Relaxed crystal structures

TaRuBi (F-43m), relaxed in r2SCAN+rVV10:
{"group": "F-43m", "cell": {"a": 6.249}, "sites": [["Ta", "4a", 0, 0, 0], ["Bi", "4b", 0.5, 0.5, 0.5], ["Ru", "4c", 0.25, 0.25, 0.25]]}

LuHf3NiRh3Bi4 (R3m), relaxed in r2SCAN+rVV10:
{"group": "R3m", "cell": {"a": 8.99, "c": 10.978}, "sites": [["Lu", "3a", 0, 0, 0], ["Hf", "9b", 0.1674, 0.8326, 0.3336], ["Ni", "3a", 0, 0, 0.2552], ["Rh", "9b", 0.1618, 0.8382, 0.5824], ["Bi", "3a", 0, 0, 0.4933], ["Bi", "9b", 0.8364, 0.1636, 0.1696]]}

LuHf3NiIr3Bi4 (R3m), relaxed in r2SCAN+rVV10:
{"group": "R3m", "cell": {"a": 9.047, "c": 11.016}, "sites": [["Lu", "3a", 0, 0, 0], ["Hf", "9b", 0.169, 0.831, 0.3356], ["Ni", "3a", 0, 0, 0.2554], ["Ir", "9b", 0.1614, 0.8386, 0.5841], ["Bi", "3a", 0, 0, 0.4911], ["Bi", "9b", 0.838, 0.162, 0.1724]]}

LuHf7NiRh4Ir3Bi8 (R3m), relaxed in r2SCAN+rVV10:
{"group": "R3m", "cell": {"a": 9.005, "c": 22.038}, "sites": [["Lu", "3a", 0, 0, -0.0005], ["Hf", "3a", 0, 0, 0.4998], ["Hf", "9b", 0.4985, 0.5015, 0], ["Hf", "9b", 0.4997, 0.5003, 0.5006], ["Ni", "3a", 0, 0, 0.1277], ["Rh", "3a", 0, 0, 0.625], ["Ir", "9b", 0.5002, 0.4998, 0.1251], ["Rh", "9b", 0.5045, 0.4955, 0.6244], ["Bi", "3a", 0, 0, 0.2469], ["Bi", "3a", 0, 0, 0.7484], ["Bi", "9b", 0.4996, 0.5004, 0.2514], ["Bi", "9b", 0.4958, 0.5042, 0.7505]]}

HfRhBi (Pnma), relaxed in r2SCAN+rVV10:
{"group": "Pnma", "cell": {"a": 6.944, "b": 3.974, "c": 9.054}, "sites": [["Hf", "4c", 0.0052, 0.25, 0.6476], ["Rh", "4c", 0.2405, 0.25, 0.4058], ["Bi", "4c", 0.1482, 0.25, 0.1092]]}

HfRhBi (P63mc), relaxed in r2SCAN+rVV10:
{"group": "P6_3mc", "cell": {"a": 4.497, "c": 7.273}, "sites": [["Bi", "2a", 0, 0, 0], ["Hf", "2b", "1/3", "2/3", 0.2623], ["Rh", "2b", "1/3", "2/3", 0.6342]]}

HfRhBi (P63mc), no spin, relaxed in r2SCAN+rVV10:
{"group": "P6_3mc", "cell": {"a": 4.452, "c": 7.308}, "sites": [["Hf", "2a", 0, 0, 0], ["Rh", "2b", "1/3", "2/3", 0.1216], ["Bi", "2b", "1/3", "2/3", 0.7526]]}
